Relaxed structures: P6/mmm LaCu2(10-11) on Fm-3m NaCl(100)

5 cells of LaCu2(10-11) on 8 of NaCl(100), with [10-1-2] along [010]; the film is strained by +3.9% and +3.7% in the plane and −4.6% along its normal. The learned potential PET-MAD placed the film on the substrate, for up to three pairs of terminations. DFT then relaxed up to 6 Å on each side of the interface, with the rest of the substrate held and the rest of the film rigid, and the same atoms of each slab alone.

The interface (56 Cl, 50 Cu, 25 La and 56 Na atoms), relaxed in r2SCAN+rVV10:
187
Lattice="-7.8509 7.8509 0 -3.9255 -11.7764 0 0 0 43.2" pbc="T T F"
Cl -5.885 -5.891 6.591
Cl -9.811 -1.965 6.591
Cl -5.885 -1.965 6.591
Cl -1.96 -1.965 6.591
Cl -9.811 1.96 6.591
Cl -5.885 1.96 6.591
Cl -1.96 1.96 6.591
Cl -5.885 5.886 6.591
Na -7.848 -7.852 6.697
Na -3.922 -7.852 6.697
Na -11.773 -3.926 6.697
Na -7.848 -3.926 6.697
Na -3.922 -3.926 6.697
Na -7.848 -0.001 6.697
Na -3.922 -0.001 6.697
Na -7.848 3.924 6.697
Na -5.877 -9.809 9.405
Cl -7.848 -7.852 9.436
Cl -3.923 -7.851 9.436
Na -9.803 -5.883 9.405
Na -5.877 -5.883 9.405
Cl -11.774 -3.926 9.436
Cl -7.848 -3.926 9.436
Cl -3.923 -3.926 9.436
Na -9.803 -1.958 9.405
Na -5.877 -1.958 9.405
Na -1.952 -1.958 9.405
Cl -7.848 -0.001 9.436
Cl -3.923 -0.001 9.436
Na -9.803 1.968 9.405
Na -5.877 1.968 9.405
Cl -7.848 3.925 9.436
Na -3.925 -7.851 12.203
Cl -5.888 -5.888 12.203
Cl -1.963 -5.888 12.203
Na -7.851 -3.926 12.203
Na -3.926 -3.926 12.203
Cl -9.814 -1.963 12.203
Cl -5.888 -1.963 12.203
Cl -1.963 -1.963 12.203
Na -7.851 0 12.203
Na -3.926 0 12.203
Na 0 0 12.203
Cl -5.888 1.963 12.203
Cl -1.963 1.963 12.203
Na -7.851 3.925 12.203
Na -3.926 3.925 12.203
Cl -5.888 5.888 12.203
Cl -3.925 -7.851 14.979
Na -5.888 -5.888 14.979
Na -1.963 -5.888 14.979
Cl -7.851 -3.926 14.979
Cl -3.926 -3.926 14.979
Na -9.814 -1.963 14.979
Na -5.888 -1.963 14.979
Na -1.963 -1.963 14.979
Cl -7.851 0 14.979
Cl -3.926 0 14.979
Cl 0 0 14.979
Na -5.888 1.963 14.979
Na -1.963 1.963 14.979
Cl -7.851 3.925 14.979
Cl -3.926 3.925 14.979
Na -5.888 5.888 14.979
Na -3.925 -7.851 17.755
Cl -5.888 -5.888 17.755
Cl -1.963 -5.888 17.755
Na -7.851 -3.926 17.755
Na -3.926 -3.926 17.755
Cl -9.814 -1.963 17.755
Cl -5.888 -1.963 17.755
Cl -1.963 -1.963 17.755
Na -7.851 0 17.755
Na -3.926 0 17.755
Na 0 0 17.755
Cl -5.888 1.963 17.755
Cl -1.963 1.963 17.755
Na -7.851 3.925 17.755
Na -3.926 3.925 17.755
Cl -5.888 5.888 17.755
Na -9.76 -5.913 20.54
Na -5.939 -5.863 20.543
Cl -11.733 -3.953 20.523
Cl -3.904 -3.974 20.521
Na -9.845 -1.915 20.547
Na -2.006 -1.926 20.548
Cl -7.804 -0.035 20.516
Na -9.794 1.904 20.54
Na -5.918 1.99 20.518
Cl -3.894 3.876 20.516
Cl -7.882 3.952 20.51
Cl -3.986 -7.84 20.556
Cl -7.864 -3.868 20.551
Na -5.828 -1.991 20.554
Cl -3.961 0.035 20.579
Na -1.935 1.901 20.554
Na -8.006 4.063 23.239
Cl -9.644 -5.964 23.279
Cl -6.086 -5.818 23.332
Na -3.787 -4.155 23.262
Na -11.56 -4.081 23.265
Cl -2.066 -1.88 23.303
Cl -9.886 -1.777 23.336
Na -7.699 -0.069 23.26
Cl -9.743 1.785 23.28
Cl -6.041 2.114 23.298
Na -3.86 3.771 23.26
Na -4.154 -7.783 23.387
Na -7.924 -3.696 23.364
Cl -5.68 -2.087 23.365
Cl -1.833 1.75 23.364
Na -4.059 0.139 23.528
Cu -1.209 -2.677 26.005
Cu -4.325 -5.797 26.057
Cu -9.86 -3.492 26.059
Cu -6.695 -0.364 26.123
Cu -3.532 2.809 26.122
La -7.506 -5.819 26.329
La -4.464 -2.553 26.401
La -9.84 -0.297 26.352
La -1.323 0.605 26.421
La -6.643 2.761 26.351
Cu -2.148 -4.833 26.608
Cu -6.903 6.113 26.607
Cu -5.244 -7.98 26.677
Cu -7.674 -2.575 26.669
Cu -4.485 0.598 26.722
Cu -6.347 -3.824 28.343
Cu -8.71 1.723 28.319
Cu -5.583 4.848 28.315
Cu -3.967 -9.278 28.357
Cu -3.189 -0.668 28.393
La -4.079 -6.001 28.839
La -9.62 -3.699 28.846
La -8.802 4.955 28.806
La -6.494 -0.528 28.901
La -3.323 2.646 28.899
Cu -7.375 -5.927 29.248
Cu -4.246 -2.774 29.285
Cu -9.71 -0.41 29.256
Cu -1.09 0.386 29.293
Cu -6.578 2.716 29.254
Cu -6.118 -7.163 30.96
Cu -2.978 -4.023 30.96
Cu -8.474 -1.668 30.96
Cu -5.333 1.473 30.96
Cu -7.689 6.968 30.96
La -3.849 -9.431 31.386
La -6.205 -3.935 31.386
La -3.064 -0.795 31.386
La -8.56 1.56 31.386
La -5.42 4.701 31.386
Cu -3.938 -6.205 31.811
Cu -9.434 -3.849 31.811
Cu -6.293 -0.709 31.811
Cu -3.153 2.431 31.811
Cu -8.648 4.787 31.811
Cu -2.659 -7.477 33.506
Cu -8.154 -5.122 33.506
Cu -5.014 -1.982 33.506
Cu -1.873 1.159 33.506
Cu -7.369 3.514 33.506
La -5.892 -7.395 33.879
La -2.752 -4.255 33.879
La -8.247 -1.9 33.879
La -5.107 1.241 33.879
La -7.462 6.736 33.879
Cu -3.629 -9.648 34.399
Cu -5.984 -4.152 34.399
Cu -2.844 -1.012 34.399
Cu -8.34 1.343 34.399
Cu -5.199 4.484 34.399
Cu -4.647 -5.493 36.051
Cu -10.143 -3.138 36.051
Cu -1.507 -2.353 36.051
Cu -7.002 0.003 36.051
Cu -3.862 3.143 36.051
La -7.889 -5.391 36.38
La -4.749 -2.251 36.38
La -10.244 0.104 36.38
La -1.608 0.889 36.38
La -7.104 3.245 36.38
Cu -5.595 -7.688 36.693
Cu -2.454 -4.548 36.693
Cu -7.95 -2.192 36.693
Cu -4.81 0.948 36.693
Cu -7.165 6.444 36.693

The strained slab of P6/mmm LaCu2(10-11) alone (50 Cu and 25 La atoms), relaxed in r2SCAN+rVV10:
75
Lattice="-7.8509 7.8509 0 -3.9255 -11.7764 0 0 0 24" pbc="T T F"
Cu -4.23 -5.932 6.661
Cu -9.725 -3.576 6.661
Cu -1.089 -2.791 6.661
Cu -6.585 -0.436 6.661
Cu -3.445 2.704 6.661
La -7.42 -5.869 7.018
La -4.28 -2.728 7.018
La -9.775 -0.373 7.019
La -1.139 0.412 7.018
La -6.635 2.768 7.018
Cu -5.194 -8.105 7.276
Cu -2.053 -4.965 7.276
Cu -7.549 -2.609 7.276
Cu -4.408 0.531 7.276
Cu -6.764 6.027 7.276
Cu -3.893 -9.379 8.965
Cu -6.249 -3.884 8.965
Cu -3.108 -0.744 8.965
Cu -8.604 1.612 8.966
Cu -5.464 4.752 8.965
La -3.999 -6.124 9.457
La -9.494 -3.769 9.457
La -6.354 -0.629 9.457
La -3.213 2.512 9.457
La -8.709 4.867 9.457
Cu -7.249 -6.029 9.885
Cu -4.108 -2.889 9.885
Cu -9.604 -0.533 9.885
Cu -0.968 0.252 9.885
Cu -6.463 2.607 9.885
Cu -5.972 -7.309 11.566
Cu -2.832 -4.168 11.566
Cu -8.327 -1.813 11.566
Cu -5.187 1.328 11.566
Cu -7.542 6.823 11.566
La -3.703 -9.576 11.992
La -6.058 -4.08 11.992
La -2.918 -0.94 11.992
La -8.414 1.415 11.992
La -5.273 4.556 11.992
Cu -3.791 -6.35 12.417
Cu -9.287 -3.995 12.417
Cu -6.147 -0.854 12.417
Cu -3.006 2.286 12.417
Cu -8.502 4.641 12.417
Cu -8.008 -5.267 14.112
Cu -4.867 -2.127 14.112
Cu -10.363 0.229 14.112
Cu -1.727 1.014 14.112
Cu -7.223 3.369 14.112
La -5.746 -7.541 14.484
La -2.605 -4.4 14.484
La -8.101 -2.045 14.484
La -4.961 1.095 14.484
La -7.316 6.591 14.484
Cu -3.483 -9.793 15.004
Cu -5.838 -4.297 15.004
Cu -2.698 -1.157 15.004
Cu -8.193 1.198 15.004
Cu -5.053 4.339 15.004
Cu -4.501 -5.638 16.657
Cu -9.996 -3.283 16.657
Cu -1.36 -2.498 16.657
Cu -6.856 -0.142 16.657
Cu -3.716 2.998 16.657
La -7.743 -5.537 16.986
La -4.602 -2.396 16.986
La -10.098 -0.041 16.986
La -1.462 0.744 16.986
La -6.957 3.099 16.986
Cu -5.448 -7.833 17.299
Cu -2.308 -4.693 17.299
Cu -7.804 -2.337 17.299
Cu -4.663 0.803 17.299
Cu -7.019 6.299 17.299
